Relaxed structures: Cmcm DyCl3(010) on F-43m ZnS(110)

2 cells of DyCl3(010) on 3 of ZnS(110), with [100] along [1-10]; the film is strained by +0.5% and −4.8% in the plane and +1.6% along its normal. The learned potential PET-MAD placed the film on the substrate, for up to three pairs of terminations. DFT then relaxed up to 6 Å on each side of the interface, with the rest of the substrate held and the rest of the film rigid, and the same atoms of each slab alone.

The interface (48 Cl, 16 Dy, 30 S and 30 Zn atoms), relaxed in r2SCAN+rVV10:
124
Lattice="3.7975 0 0 0 16.1114 0 0 0 56" pbc="T T F"
S 3.796 4.121 7.017
S 3.796 9.491 7.017
S 3.796 14.861 7.017
Zn 1.896 3.067 7.582
Zn 1.896 8.438 7.582
Zn 1.896 13.809 7.582
Zn 0.002 5.366 8.957
Zn 0.002 10.737 8.957
Zn 0.002 16.107 8.957
S 1.9 1.343 9.059
S 1.9 6.714 9.059
S 1.9 12.084 9.059
S 0.001 4.047 10.916
S 0.001 9.418 10.916
S 0.001 14.788 10.916
Zn 1.9 2.696 10.965
Zn 1.9 8.066 10.965
Zn 1.9 13.437 10.965
Zn 0 0 12.836
S 1.899 1.343 12.836
Zn 0 5.37 12.836
S 1.899 6.713 12.836
Zn 0 10.741 12.836
S 1.899 12.084 12.836
Zn 1.899 2.685 14.734
S 0 4.028 14.734
Zn 1.899 8.056 14.734
S 0 9.398 14.734
Zn 1.899 13.426 14.734
S 0 14.769 14.734
Zn 0 0 16.633
S 1.899 1.343 16.633
Zn 0 5.37 16.633
S 1.899 6.713 16.633
Zn 0 10.741 16.633
S 1.899 12.084 16.633
Zn 1.899 2.685 18.532
S 0 4.028 18.532
Zn 1.899 8.056 18.532
S 0 9.398 18.532
Zn 1.899 13.426 18.532
S 0 14.769 18.532
S 1.899 1.345 20.436
Zn 0 5.392 20.395
S 1.899 6.736 20.442
Zn 3.796 10.759 20.407
Zn 0 16.109 20.422
S 1.898 12.11 20.461
S 3.797 4.018 22.278
S 3.797 9.394 22.312
S 3.797 14.772 22.348
Zn 1.898 2.676 22.376
Zn 1.898 8.048 22.405
Zn 1.898 13.422 22.434
Zn 0 5.721 23.771
Zn 0 11.088 23.823
Zn 3.795 0.377 23.853
S 1.897 1.477 24.334
S 1.898 6.777 24.329
S 1.899 12.158 24.376
Cl 3.793 8.037 27.087
Cl 3.793 16.042 27.067
Cl 1.894 2.492 27.83
Cl 1.894 5.469 27.81
Cl 1.894 10.562 27.824
Cl 1.894 13.531 27.843
Dy 1.895 8.018 28.917
Dy 1.894 16.064 28.926
Dy 3.793 3.984 29.19
Dy 3.793 12.043 29.2
Cl 3.793 1.448 30.275
Cl 3.793 6.517 30.27
Cl 3.793 9.509 30.283
Cl 3.793 14.579 30.287
Cl 1.894 3.983 31.043
Cl 1.894 12.043 31.053
Cl 1.894 8.017 33.043
Cl 1.894 16.073 33.043
Cl 3.792 2.494 33.79
Cl 3.793 5.478 33.79
Cl 3.792 10.55 33.79
Cl 3.793 13.533 33.79
Dy 3.793 8.014 34.898
Dy 3.793 16.07 34.898
Dy 1.894 3.986 35.142
Dy 1.894 12.042 35.142
Cl 1.894 1.449 36.249
Cl 1.894 9.505 36.249
Cl 1.894 6.523 36.25
Cl 1.894 14.579 36.25
Cl 3.792 3.981 36.996
Cl 3.792 12.036 36.996
Cl 3.793 8.017 39.034
Cl 3.793 16.073 39.034
Cl 1.893 2.494 39.781
Cl 1.894 5.478 39.781
Cl 1.893 10.55 39.781
Cl 1.894 13.533 39.781
Dy 1.894 8.014 40.889
Dy 1.894 16.07 40.889
Dy 3.793 3.986 41.133
Dy 3.793 12.042 41.133
Cl 3.793 1.449 42.24
Cl 3.793 6.523 42.241
Cl 3.793 9.505 42.24
Cl 3.793 14.579 42.241
Cl 1.894 3.981 42.988
Cl 1.894 12.036 42.988
Cl 1.894 8.013 44.98
Cl 1.894 16.069 44.98
Cl 3.794 2.496 45.76
Cl 3.794 5.474 45.758
Cl 3.794 10.552 45.76
Cl 3.794 13.53 45.758
Dy 3.789 8.013 46.825
Dy 3.789 16.069 46.825
Dy 1.894 3.986 47.138
Dy 1.894 12.041 47.138
Cl 1.894 1.437 48.219
Cl 1.893 6.531 48.219
Cl 1.894 9.493 48.219
Cl 1.893 14.587 48.219
Cl 3.793 3.981 48.981
Cl 3.793 12.037 48.981

The strained slab of Cmcm DyCl3(010) alone (48 Cl and 16 Dy atoms), relaxed in r2SCAN+rVV10:
64
Lattice="3.7975 0 0 0 16.1114 0 0 0 35.84" pbc="T T F"
Cl 3.795 8.011 6.967
Cl 3.795 16.07 6.968
Cl 1.896 2.499 7.716
Cl 1.896 5.47 7.716
Cl 1.896 10.554 7.718
Cl 1.896 13.527 7.718
Dy 1.896 8.012 8.809
Dy 1.896 16.069 8.81
Dy 3.795 3.985 9.092
Dy 3.795 12.04 9.093
Cl 3.795 1.452 10.173
Cl 3.795 6.518 10.172
Cl 3.795 9.506 10.172
Cl 3.795 14.574 10.172
Cl 1.896 3.986 10.943
Cl 1.896 12.039 10.943
Cl 1.893 8.017 12.947
Cl 1.893 16.073 12.947
Cl 3.791 2.495 13.694
Cl 3.791 5.478 13.694
Cl 3.791 10.551 13.694
Cl 3.791 13.534 13.694
Dy 3.792 8.015 14.801
Dy 3.792 16.07 14.801
Dy 1.893 3.987 15.046
Dy 1.893 12.042 15.046
Cl 1.893 1.449 16.153
Cl 1.893 6.524 16.154
Cl 1.893 9.505 16.153
Cl 1.893 14.579 16.154
Cl 3.791 3.981 16.9
Cl 3.791 12.037 16.9
Cl 3.792 8.017 18.938
Cl 3.792 16.073 18.938
Cl 1.892 2.495 19.685
Cl 1.893 5.478 19.685
Cl 1.892 10.551 19.685
Cl 1.893 13.534 19.685
Dy 1.893 8.015 20.793
Dy 1.893 16.07 20.793
Dy 3.792 3.987 21.037
Dy 3.792 12.042 21.037
Cl 3.792 1.449 22.144
Cl 3.792 6.524 22.145
Cl 3.792 9.505 22.144
Cl 3.792 14.579 22.145
Cl 1.893 3.981 22.891
Cl 1.893 12.037 22.891
Cl 1.893 8.014 24.884
Cl 1.893 16.069 24.884
Cl 3.793 2.496 25.664
Cl 3.793 5.474 25.662
Cl 3.793 10.552 25.664
Cl 3.793 13.53 25.662
Dy 3.788 8.014 26.729
Dy 3.788 16.069 26.729
Dy 1.893 3.986 27.041
Dy 1.893 12.042 27.041
Cl 1.893 1.438 28.122
Cl 1.892 6.532 28.123
Cl 1.893 9.493 28.122
Cl 1.892 14.588 28.123
Cl 3.792 3.981 28.885
Cl 3.792 12.037 28.885
